Relaxed structures: P-4m2 CdZnTe2(112) [zincblende (110)] on R-3m KSmS2(10-14)

2 cells of CdZnTe2(112) on 3 of KSmS2(10-14), with [11-1] along [20-2-1]; the film is strained by −1.5% and −2.7% in the plane and +1.8% along its normal. The learned potential PET-MAD placed the film on the substrate, for up to three pairs of terminations. DFT then relaxed up to 6 Å on each side of the interface, with the rest of the substrate held and the rest of the film rigid, and the same atoms of each slab alone.

The strained slab of P-4m2 CdZnTe2(112) [zincblende (110)] alone (20 Cd, 40 Te and 20 Zn atoms), relaxed in r2SCAN+rVV10:
80
Lattice="0 8.6984 0 -12.343 0 0 0 0 34.56" pbc="T T F"
Te -7.094 3.859 6.72
Te -0.92 3.857 6.715
Te -6.827 8.417 6.939
Te -0.654 8.417 6.939
Zn -8.23 1.752 7.639
Zn -2.058 1.751 7.641
Cd -8.256 6.175 7.629
Cd -2.083 6.176 7.631
Cd -11.885 3.978 9.15
Cd -5.713 3.979 9.152
Te -10.212 1.739 9.289
Te -4.041 1.738 9.291
Zn -11.797 8.336 9.268
Zn -5.627 8.336 9.268
Te -10.248 6.227 9.513
Te -4.075 6.229 9.514
Te -7.125 8.289 11.48
Te -0.953 8.289 11.479
Zn -8.681 6.174 11.644
Zn -2.508 6.174 11.644
Cd -8.723 1.866 11.652
Cd -2.55 1.865 11.652
Te -7.075 4.101 11.659
Te -0.903 4.101 11.659
Te -10.222 6.145 13.772
Te -4.05 6.145 13.772
Zn -11.797 4.052 13.878
Zn -5.626 4.052 13.878
Cd -11.844 8.4 13.876
Cd -5.672 8.4 13.876
Te -10.222 1.96 13.983
Te -4.05 1.96 13.983
Te -7.136 4.01 16.047
Te -0.965 4.01 16.047
Zn -8.711 1.917 16.154
Zn -2.54 1.917 16.154
Cd -8.758 6.265 16.152
Cd -2.587 6.265 16.152
Te -7.136 8.523 16.259
Te -0.965 8.523 16.259
Te -10.222 1.875 18.323
Te -4.05 1.875 18.323
Cd -11.844 4.13 18.427
Cd -5.672 4.13 18.427
Zn -11.797 8.48 18.429
Zn -5.626 8.48 18.429
Te -10.222 6.388 18.534
Te -4.05 6.388 18.534
Te -7.136 8.438 20.598
Te -0.965 8.438 20.598
Cd -8.758 1.995 20.703
Cd -2.587 1.995 20.703
Zn -8.711 6.345 20.704
Zn -2.54 6.345 20.704
Te -7.136 4.253 20.809
Te -0.965 4.253 20.809
Te -10.222 6.303 22.874
Te -4.05 6.303 22.874
Zn -11.797 4.21 22.98
Zn -5.626 4.21 22.98
Cd -11.844 8.558 22.978
Cd -5.672 8.558 22.978
Te -10.219 2.113 23.107
Te -4.047 2.113 23.107
Te -7.202 4.179 25.088
Te -1.031 4.179 25.088
Zn -8.746 2.066 25.33
Zn -2.575 2.066 25.33
Te -7.171 8.656 25.319
Te -0.999 8.656 25.319
Cd -8.867 6.423 25.371
Cd -2.696 6.423 25.371
Cd -11.377 4.232 26.967
Cd -5.206 4.232 26.967
Zn -11.348 8.648 26.956
Zn -5.176 8.648 26.956
Te -9.953 1.988 27.656
Te -3.781 1.988 27.656
Te -10.187 6.544 27.845
Te -4.016 6.544 27.845
